Relaxed structures from a DFT study of gaseous Ni(CO)2(thf); name: dicarbonyl(tetrahydrofuran)nickel

They can include metastable forms and fragments. An ion may have rearranged or come apart. Learned potentials proposed many of the starting structures.

The neutral form of Ni(CO)2(thf) (6 C, 8 H, 1 Ni and 3 O atoms, singlet), relaxed in ωB97X-D3(BJ):
18
pbc="F F F"
Ni 1.472 1.232 1.189
C 3.195 1.126 0.819
O 4.334 1.154 0.684
C 0.887 2.288 2.476
O 0.645 3.01 3.334
C -0.793 -1.146 -1.62
C -1.809 -1.032 -0.479
C -1.28 0.165 0.301
O 0.151 0.127 0.122
C 0.516 -0.803 -0.918
H -1.013 -0.405 -2.406
H -0.77 -2.142 -2.087
H -2.841 -0.883 -0.827
H -1.786 -1.939 0.147
H -1.655 1.121 -0.103
H -1.49 0.13 1.379
H 1.26 -0.317 -1.564
H 0.977 -1.687 -0.447

The cation of Ni(CO)2(thf) (6 C, 8 H, 1 Ni and 3 O atoms, charge +1, doublet), relaxed in ωB97X-D3(BJ):
18
pbc="F F F"
Ni 1.34 0.914 1.362
C 1.686 0.599 3.226
O 1.89 0.415 4.315
C 2.574 2.337 0.967
O 3.293 3.168 0.738
C -0.711 -1.188 -1.683
C -1.896 -0.605 -0.906
C -1.255 0.536 -0.132
O 0.111 0.071 0.138
C 0.419 -1.116 -0.67
H -0.48 -0.57 -2.565
H -0.887 -2.217 -2.026
H -2.705 -0.249 -1.559
H -2.316 -1.352 -0.216
H -1.179 1.46 -0.725
H -1.731 0.752 0.835
H 1.416 -0.972 -1.109
H 0.433 -1.983 0.009

The anion of Ni(CO)2(thf) (6 C, 8 H, 1 Ni and 3 O atoms, charge -1, doublet), relaxed in ωB97X-D3(BJ):
18
pbc="F F F"
Ni -1.815 -0.902 -1.67
C -1.019 -2.308 -2.38
O -0.48 -3.241 -2.848
C -2.596 0.522 -0.983
O -3.1 1.477 -0.516
C 0.536 -0.73 0.855
C -0.004 0.576 1.48
C 0.645 1.667 0.62
O 1.876 1.106 0.174
C 1.548 -0.236 -0.194
H -0.267 -1.313 0.375
H 1.021 -1.365 1.614
H 0.318 0.676 2.53
H -1.102 0.632 1.449
H 0.872 2.597 1.165
H 0 1.904 -0.248
H 2.484 -0.815 -0.225
H 1.082 -0.248 -1.197

The neutral form of Ni(CO)(thf) (5 C, 8 H, 1 Ni and 2 O atoms, singlet), relaxed in ωB97X-D3(BJ):
16
pbc="F F F"
Ni 0.126 0.191 2.141
C 1.107 0.103 3.506
O 1.791 0.042 4.433
C 0.574 0.523 -1.307
C 0.211 -0.974 -1.148
C -1.028 -0.96 -0.248
O -0.932 0.275 0.491
C -0.487 1.251 -0.475
H 0.555 0.856 -2.355
H 1.578 0.723 -0.906
H 0.001 -1.466 -2.109
H 1.03 -1.521 -0.659
H -1.964 -0.928 -0.834
H -1.082 -1.782 0.477
H -1.361 1.543 -1.083
H -0.12 2.125 0.078

The cation of Ni(CO)(thf) (5 C, 8 H, 1 Ni and 2 O atoms, charge +1, doublet), relaxed in ωB97X-D3(BJ):
16
pbc="F F F"
Ni 0.023 0.232 2.43
C 0.047 0.408 4.296
O 0.062 0.512 5.414
C -0.067 0.6 -1.75
C 0.038 -0.921 -1.604
C -0.431 -1.153 -0.177
O -0.002 0.054 0.542
C 0.418 1.101 -0.4
H -1.111 0.906 -1.923
H 0.545 0.995 -2.573
H -0.583 -1.466 -2.328
H 1.08 -1.255 -1.726
H -1.527 -1.215 -0.096
H 0.032 -2.019 0.317
H -0.039 2.046 -0.076
H 1.515 1.176 -0.345
